Relaxed structures: In0.25Ga0.75As0.0625Sb0.9375/In0.375Ga0.625Sb on GaSb(001)

Each layer is strained to the substrate's lattice, and an alloy is one quasirandom cell.

A superlattice of the two layers (As2Ga33In15Sb46), relaxed in r2SCAN:
96
Lattice="8.6394 0 0 0 8.6394 0 0 0 38.0432" pbc="T T T"
In 0.003 4.375 0.758
Ga 4.322 4.367 0.785
Ga 4.409 8.589 0.893
In 8.54 8.578 0.868
Sb 2.254 4.349 2.398
Sb 6.388 4.337 2.382
Sb 2.237 8.606 2.431
As 6.386 8.615 2.421
Ga 6.428 2.078 3.826
Ga 6.428 6.556 3.836
Ga 2.2 2.173 3.904
Ga 2.202 6.464 3.964
Sb 8.617 2.223 5.347
Sb 8.595 6.417 5.351
Sb 4.334 2.143 5.469
Sb 4.359 6.493 5.474
Ga 4.353 4.326 6.983
Ga 8.591 4.328 6.969
Ga 4.343 8.63 7.006
In 8.614 8.634 7.018
Sb 2.166 4.395 8.479
Sb 6.459 4.316 8.575
Sb 2.265 8.554 8.577
Sb 6.372 0.006 8.664
Ga 6.438 6.459 10.146
In 2.21 2.17 10.172
Ga 6.408 2.183 10.151
Ga 2.231 6.464 10.152
Sb 0.005 6.499 11.586
Sb 8.525 2.138 11.671
Sb 4.348 6.477 11.788
Sb 4.417 2.156 11.873
Ga 4.35 4.335 13.337
In 8.623 4.341 13.323
Ga 4.429 8.623 13.414
In 8.529 8.616 13.405
Sb 2.248 0.01 14.935
Sb 2.262 4.309 14.924
Sb 6.387 4.333 14.967
As 6.383 8.629 14.968
Ga 6.426 2.069 16.398
Ga 2.208 6.474 16.427
Ga 6.424 6.575 16.389
Ga 2.21 2.165 16.476
Sb 8.628 6.448 17.847
Sb 8.621 2.21 17.908
Sb 4.327 6.501 17.99
Sb 4.338 2.13 18.052
Ga 4.345 4.348 19.516
Ga 8.615 4.363 19.455
In 0.008 8.617 19.583
Ga 4.316 8.6 19.576
Sb 2.149 4.401 21.002
Sb 6.492 4.403 21.048
Sb 2.266 8.556 21.201
Sb 6.377 8.553 21.19
In 2.199 2.22 22.745
Ga 2.193 6.418 22.724
Ga 6.447 6.434 22.739
In 6.441 2.204 22.756
Sb 0.004 6.463 24.219
Sb 4.317 6.367 24.335
Sb 0.003 2.153 24.413
Sb 4.318 2.271 24.531
In 0 4.365 26.057
Ga 4.321 4.372 26.075
In 0.004 8.573 26.057
In 4.318 8.589 26.056
Sb 2.253 4.341 27.699
Sb 6.388 4.341 27.701
Sb 2.16 8.628 27.811
Sb 6.481 8.627 27.812
Ga 2.19 2.201 29.276
Ga 6.451 2.202 29.28
Ga 2.189 6.447 29.279
Ga 6.452 6.445 29.284
Sb 0.004 6.38 30.75
Sb 0.004 2.28 30.786
Sb 4.316 6.468 30.831
Sb 4.317 2.168 30.869
Ga 4.309 4.345 32.394
Ga 0.012 4.359 32.426
In -0.001 8.627 32.382
Ga 4.322 8.609 32.363
Sb 6.457 4.402 33.924
Sb 2.186 4.398 33.973
Sb 2.27 8.558 33.986
Sb 6.371 8.559 33.988
In 2.236 2.147 35.632
In 6.409 2.179 35.596
Ga 2.228 6.491 35.607
Ga 6.422 6.463 35.574
Sb 8.628 6.511 37.025
Sb 8.627 2.126 37.224
Sb 4.344 6.492 37.247
Sb 4.341 2.139 37.446
